Relaxed structures: R-3m RbTmS2(0001) on P4mm BaTiO3(100)

6 cells of RbTmS2(0001) on 5 of BaTiO3(100), with [11-20] along [010]; the film is strained by −0.1% and −2.4% in the plane and +0.7% along its normal. The learned potential PET-MAD placed the film on the substrate, for up to three pairs of terminations. DFT then relaxed up to 6 Å on each side of the interface, with the rest of the substrate held and the rest of the film rigid, and the same atoms of each slab alone.

The interface (25 Ba, 75 O, 18 Rb, 36 S, 25 Ti and 18 Tm atoms), relaxed in r2SCAN+rVV10:
197
Lattice="3.9762 0 0 0 20.1895 0 0 0 56" pbc="T T F"
O 1.981 1.968 6.542
O 1.981 6.006 6.542
O 1.981 10.044 6.542
O 1.981 14.082 6.542
O 1.981 18.119 6.542
Ba 0.01 0.02 6.587
Ba 0.01 4.058 6.587
Ba 0.01 8.096 6.587
Ba 0.01 12.134 6.587
Ba 0.01 16.172 6.587
Ti 2.004 2.074 8.435
O 1.986 3.969 8.445
Ti 2.004 6.112 8.435
O 1.986 8.007 8.445
Ti 2.004 10.15 8.435
O 1.986 12.045 8.445
Ti 2.004 14.188 8.435
O 1.986 16.083 8.445
Ti 2.004 18.226 8.435
O 1.986 20.12 8.445
O 3.968 1.98 8.452
O 3.968 6.018 8.452
O 3.968 10.056 8.452
O 3.968 14.093 8.452
O 3.968 18.131 8.452
Ba 0.004 0.014 10.492
O 1.986 1.972 10.482
Ba 0.004 4.052 10.492
O 1.986 6.01 10.482
Ba 0.004 8.089 10.492
O 1.986 10.048 10.482
Ba 0.004 12.127 10.492
O 1.986 14.086 10.482
Ba 0.004 16.165 10.492
O 1.986 18.124 10.482
O 0 1.974 12.452
Ti 1.988 2.087 12.452
O 1.988 3.953 12.452
O 0 6.012 12.452
Ti 1.988 6.125 12.452
O 1.988 7.991 12.452
O 0 10.05 12.452
Ti 1.988 10.163 12.452
O 1.988 12.029 12.452
O 0 14.088 12.452
Ti 1.988 14.201 12.452
O 1.988 16.067 12.452
O 0 18.126 12.452
Ti 1.988 18.239 12.452
O 1.988 20.105 12.452
Ba 0 0.013 14.441
O 1.988 1.974 14.441
Ba 0 4.051 14.441
O 1.988 6.012 14.441
Ba 0 8.088 14.441
O 1.988 10.05 14.441
Ba 0 12.126 14.441
O 1.988 14.088 14.441
Ba 0 16.164 14.441
O 1.988 18.126 14.441
O 0 1.974 16.429
Ti 1.988 2.087 16.429
O 1.988 3.953 16.429
O 0 6.012 16.429
Ti 1.988 6.125 16.429
O 1.988 7.991 16.429
O 0 10.05 16.429
Ti 1.988 10.163 16.429
O 1.988 12.029 16.429
O 0 14.088 16.429
Ti 1.988 14.201 16.429
O 1.988 16.067 16.429
O 0 18.126 16.429
Ti 1.988 18.239 16.429
O 1.988 20.105 16.429
Ba 0 0.013 18.417
O 1.988 1.974 18.417
Ba 0 4.051 18.417
O 1.988 6.012 18.417
Ba 0 8.088 18.417
O 1.988 10.05 18.417
Ba 0 12.126 18.417
O 1.988 14.088 18.417
Ba 0 16.164 18.417
O 1.988 18.126 18.417
Ti 1.952 6.111 20.346
Ti 1.955 10.163 20.345
O 0.031 1.964 20.416
Ti 1.941 2.091 20.362
O 2.003 3.945 20.406
O 0.032 5.993 20.409
O 2.007 7.972 20.401
O 0.038 10.041 20.401
O 2.01 12.02 20.407
O 0.04 14.073 20.428
Ti 1.942 14.193 20.359
O 2.009 16.049 20.431
O 0.038 18.104 20.43
Ti 1.938 18.227 20.366
O 2.003 20.085 20.423
Ba 3.958 0.017 22.446
O 1.996 2.002 22.432
O 1.992 5.992 22.421
Ba 0.024 8.06 22.405
O 2.005 10.044 22.393
O 2.006 14.049 22.45
Ba 3.963 4.04 22.474
Ba 0.015 12.08 22.462
Ba 3.967 16.144 22.503
O 2.007 18.103 22.457
Ti 2.09 10.065 24.234
Ti 1.897 2.077 24.288
Ti 2.064 6.165 24.254
O 1.968 7.965 24.327
Ti 1.941 14.115 24.284
Ti 1.936 18.309 24.295
O 2.019 20.084 24.349
O 0.068 1.946 24.429
O 3.92 5.982 24.418
O 3.93 9.96 24.376
O 1.997 3.899 24.491
O 1.995 11.901 24.481
O 0.063 13.957 24.5
O 2.029 15.912 24.504
O 0.076 18.073 24.469
Rb 0.015 16.157 26.737
Rb 0.013 4.254 26.802
Rb 0.029 11.672 26.771
S 2.009 10.387 28.933
S 0.018 0.309 29.004
S 0.019 6.92 28.95
S 0.019 13.8 29.024
S 2.005 17.093 29.035
S 2.005 3.564 29.092
Tm 0.02 9.211 30.346
Tm 2.006 5.89 30.433
Tm 2.007 12.624 30.449
Tm 2.006 19.391 30.387
Tm 0.017 2.481 30.53
Tm 0.018 16.021 30.536
S 2.008 8.159 31.892
S 0.019 11.48 31.9
S 0.018 18.282 31.948
S 2.006 1.395 32.005
S 0.018 4.788 31.967
S 2.006 14.868 31.979
Rb 0.018 0.324 34.304
Rb 2.006 3.688 34.304
Rb 0.018 7.053 34.304
Rb 2.006 10.418 34.304
Rb 0.018 13.783 34.304
Rb 2.006 17.148 34.304
S 0.017 2.557 36.657
S 2.006 5.922 36.657
S 0.017 9.287 36.657
S 2.006 12.652 36.657
S 0.017 16.017 36.657
S 2.006 19.381 36.657
Tm 2.006 1.446 38.135
Tm 0.018 4.81 38.135
Tm 2.006 8.175 38.135
Tm 0.018 11.54 38.135
Tm 2.006 14.905 38.135
Tm 0.018 18.27 38.135
S 0.018 0.333 39.614
S 2.006 3.697 39.614
S 0.018 7.062 39.614
S 2.006 10.427 39.614
S 0.018 13.792 39.614
S 2.006 17.157 39.614
Rb 0.018 2.567 41.964
Rb 2.006 5.932 41.964
Rb 0.018 9.297 41.964
Rb 2.006 12.662 41.964
Rb 0.018 16.026 41.964
Rb 2.006 19.391 41.964
S 2.004 1.455 44.295
S 0.016 4.837 44.298
S 2.004 8.185 44.295
S 0.016 11.567 44.298
S 2.004 14.914 44.295
S 0.016 18.296 44.298
Tm 0.015 0.366 45.832
Tm 2.003 3.701 45.82
Tm 0.015 7.096 45.832
Tm 2.003 10.431 45.82
Tm 0.015 13.826 45.832
Tm 2.003 17.161 45.82
S 0.018 2.605 47.335
S 2.004 5.982 47.344
S 0.018 9.334 47.335
S 2.004 12.712 47.344
S 0.018 16.064 47.335
S 2.004 19.442 47.344
Rb 0.018 4.859 49.424
Rb 0.018 11.589 49.424
Rb 0.018 18.319 49.424

The strained slab of R-3m RbTmS2(0001) alone (18 Rb, 36 S and 18 Tm atoms), relaxed in r2SCAN+rVV10:
72
Lattice="3.9762 0 0 0 20.1895 0 0 0 35.84" pbc="T T F"
Rb 0.02 4.729 6.753
Rb 0.02 11.459 6.753
Rb 0.02 18.188 6.753
S 0.02 0.27 8.784
S 2.008 3.615 8.786
S 0.02 7 8.784
S 2.008 10.345 8.786
S 0.02 13.73 8.784
S 2.008 17.075 8.786
Tm 0.019 2.495 10.258
Tm 2.008 5.9 10.259
Tm 0.02 9.225 10.257
Tm 2.008 12.63 10.259
Tm 0.02 15.955 10.258
Tm 2.008 19.36 10.259
S 2.008 1.413 11.736
S 0.02 4.764 11.727
S 2.008 8.143 11.735
S 0.02 11.494 11.727
S 2.008 14.873 11.736
S 0.02 18.224 11.727
Rb 0.02 0.309 14.092
Rb 2.008 3.674 14.092
Rb 0.02 7.039 14.092
Rb 2.008 10.404 14.092
Rb 0.02 13.769 14.092
Rb 2.008 17.134 14.092
S 0.019 2.543 16.445
S 2.007 5.908 16.445
S 0.019 9.273 16.445
S 2.007 12.637 16.445
S 0.019 16.002 16.445
S 2.007 19.367 16.445
Tm 2.008 1.431 17.923
Tm 0.02 4.796 17.923
Tm 2.008 8.161 17.923
Tm 0.02 11.526 17.923
Tm 2.008 14.891 17.923
Tm 0.02 18.256 17.923
S 0.019 0.318 19.402
S 2.008 3.683 19.402
S 0.019 7.048 19.402
S 2.008 10.413 19.402
S 0.019 13.778 19.402
S 2.008 17.143 19.402
Rb 0.02 2.553 21.752
Rb 2.008 5.918 21.752
Rb 0.02 9.282 21.752
Rb 2.008 12.647 21.752
Rb 0.02 16.012 21.752
Rb 2.008 19.377 21.752
S 2.006 1.44 24.083
S 0.018 4.822 24.086
S 2.006 8.17 24.083
S 0.018 11.552 24.086
S 2.006 14.9 24.083
S 0.018 18.282 24.086
Tm 0.017 0.352 25.62
Tm 2.005 3.687 25.608
Tm 0.017 7.082 25.62
Tm 2.005 10.417 25.608
Tm 0.017 13.812 25.62
Tm 2.005 17.147 25.608
S 0.02 2.59 27.123
S 2.006 5.968 27.132
S 0.02 9.32 27.123
S 2.006 12.698 27.132
S 0.02 16.05 27.123
S 2.006 19.428 27.132
Rb 0.019 4.845 29.212
Rb 0.019 11.575 29.212
Rb 0.019 18.305 29.212

The interface (25 Ba, 75 O, 18 Rb, 36 S, 25 Ti and 18 Tm atoms), relaxed in r2SCAN+rVV10:
197
Lattice="3.9762 0 0 0 20.1895 0 0 0 57.6" pbc="T T F"
O 0.096 1.929 7.209
O 2.035 3.887 7.231
O 0.096 5.967 7.209
O 2.035 7.925 7.231
O 0.096 10.005 7.209
O 2.035 11.963 7.231
O 0.096 14.043 7.209
O 2.035 16.001 7.231
O 0.096 18.081 7.209
O 2.035 20.039 7.231
Ti 1.912 2.096 7.341
Ti 1.912 6.134 7.341
Ti 1.912 10.172 7.341
Ti 1.912 14.21 7.341
Ti 1.912 18.248 7.341
Ba 3.957 0.009 9.142
Ba 3.957 4.047 9.142
Ba 3.957 8.085 9.142
Ba 3.957 12.122 9.142
Ba 3.957 16.16 9.142
O 2.011 1.966 9.222
O 2.011 6.004 9.222
O 2.011 10.042 9.222
O 2.011 14.08 9.222
O 2.011 18.118 9.222
O 0.048 1.962 11.209
Ti 1.919 2.101 11.227
O 2.007 3.935 11.212
O 0.048 6 11.209
Ti 1.919 6.139 11.227
O 2.007 7.973 11.212
O 0.048 10.038 11.209
Ti 1.919 10.177 11.227
O 2.007 12.011 11.212
O 0.048 14.076 11.209
Ti 1.919 14.215 11.227
O 2.007 16.049 11.212
O 0.048 18.114 11.209
Ti 1.919 18.253 11.227
O 2.007 20.087 11.212
Ba 0 0.013 13.195
O 1.988 1.974 13.195
Ba 0 4.051 13.195
O 1.988 6.012 13.195
Ba 0 8.088 13.195
O 1.988 10.05 13.195
Ba 0 12.126 13.195
O 1.988 14.088 13.195
Ba 0 16.164 13.195
O 1.988 18.126 13.195
O 0 1.974 15.183
Ti 1.988 2.087 15.183
O 1.988 3.953 15.183
O 0 6.012 15.183
Ti 1.988 6.125 15.183
O 1.988 7.991 15.183
O 0 10.05 15.183
Ti 1.988 10.163 15.183
O 1.988 12.029 15.183
O 0 14.088 15.183
Ti 1.988 14.201 15.183
O 1.988 16.067 15.183
O 0 18.126 15.183
Ti 1.988 18.239 15.183
O 1.988 20.105 15.183
Ba 0 0.013 17.171
O 1.988 1.974 17.171
Ba 0 4.051 17.171
O 1.988 6.012 17.171
Ba 0 8.088 17.171
O 1.988 10.05 17.171
Ba 0 12.126 17.171
O 1.988 14.088 17.171
Ba 0 16.164 17.171
O 1.988 18.126 17.171
O 0 1.974 19.159
Ti 1.988 2.087 19.159
O 1.988 3.953 19.159
O 0 6.012 19.159
Ti 1.988 6.125 19.159
O 1.988 7.991 19.159
O 0 10.05 19.159
Ti 1.988 10.163 19.159
O 1.988 12.029 19.159
O 0 14.088 19.159
Ti 1.988 14.201 19.159
O 1.988 16.067 19.159
O 0 18.126 19.159
Ti 1.988 18.239 19.159
O 1.988 20.105 19.159
Ba 0 0.021 21.113
O 1.988 1.987 21.145
Ba 3.976 4.049 21.137
O 1.99 6.001 21.142
Ba 3.975 8.073 21.116
O 1.988 10.051 21.128
Ba 0.001 12.14 21.121
O 1.985 14.091 21.142
Ba 0.002 16.148 21.123
O 1.989 18.115 21.125
O 1.989 8.003 23.142
O 0.001 10.071 23.129
Ti 1.984 10.16 23.143
O 0.002 18.129 23.132
Ti 1.987 18.211 23.144
O 1.989 20.12 23.131
O 3.975 1.99 23.175
Ti 1.991 2.078 23.195
O 1.99 3.973 23.214
O 0.008 6.014 23.183
Ti 1.975 6.102 23.2
O 1.986 12.054 23.168
O 3.964 14.098 23.186
Ti 2.008 14.187 23.204
O 1.986 16.086 23.178
Ba 3.972 8.147 24.978
O 1.988 10.029 25.028
O 1.99 18.145 25.034
Ba 0.001 20.155 24.961
O 1.988 1.925 25.095
Ba 3.975 4.049 25.119
O 1.994 6.047 25.104
Ba 0.002 12.07 25.056
O 1.979 14.081 25.101
Ba 0.006 16.229 25.07
Rb 1.992 0.731 27.92
Rb 1.991 7.189 27.882
Rb 1.994 14.08 27.92
S 1.993 4.99 29.915
S 0.004 8.402 29.88
S 1.993 11.764 29.886
S 0.006 15.183 29.927
S 1.993 18.515 29.895
S 0.005 1.72 29.964
Tm 1.993 9.534 31.348
Tm 1.993 2.805 31.439
Tm 0.005 6.131 31.377
Tm 0.005 12.868 31.372
Tm 1.994 16.29 31.386
Tm 0.005 19.595 31.378
S 1.993 7.27 32.832
S 0.005 10.616 32.834
S 1.993 14.001 32.84
S 1.993 0.53 32.866
S 0.005 3.91 32.889
S 0.005 17.364 32.866
Rb 0.005 1.632 35.211
Rb 1.993 4.997 35.211
Rb 0.005 8.362 35.211
Rb 1.993 11.727 35.211
Rb 0.005 15.092 35.211
Rb 1.993 18.457 35.211
S 1.992 2.764 37.564
S 0.004 6.129 37.564
S 1.992 9.494 37.564
S 0.004 12.859 37.564
S 1.992 16.223 37.564
S 0.004 19.588 37.564
Tm 1.993 0.51 39.042
Tm 0.005 3.875 39.042
Tm 1.993 7.24 39.042
Tm 0.005 10.605 39.042
Tm 1.993 13.97 39.042
Tm 0.005 17.335 39.042
S 0.005 1.623 40.521
S 1.993 4.988 40.521
S 0.005 8.353 40.521
S 1.993 11.718 40.521
S 0.005 15.083 40.521
S 1.993 18.448 40.521
Rb 1.993 2.754 42.871
Rb 0.005 6.119 42.871
Rb 1.993 9.484 42.871
Rb 0.005 12.849 42.871
Rb 1.993 16.213 42.871
Rb 0.005 19.578 42.871
S 1.991 0.484 45.205
S 0.003 3.866 45.202
S 1.991 7.214 45.205
S 0.003 10.596 45.202
S 1.991 13.944 45.205
S 0.003 17.326 45.202
Tm 0.002 1.619 46.727
Tm 1.99 4.955 46.739
Tm 0.002 8.349 46.727
Tm 1.99 11.684 46.739
Tm 0.002 15.079 46.727
Tm 1.99 18.414 46.739
S 1.993 2.716 48.243
S 1.993 9.446 48.243
S 1.993 16.176 48.243
S 0.003 6.068 48.252
S 0.003 12.798 48.252
S 0.003 19.528 48.252
Rb 1.993 0.462 50.332
Rb 1.993 7.191 50.332
Rb 1.993 13.921 50.332
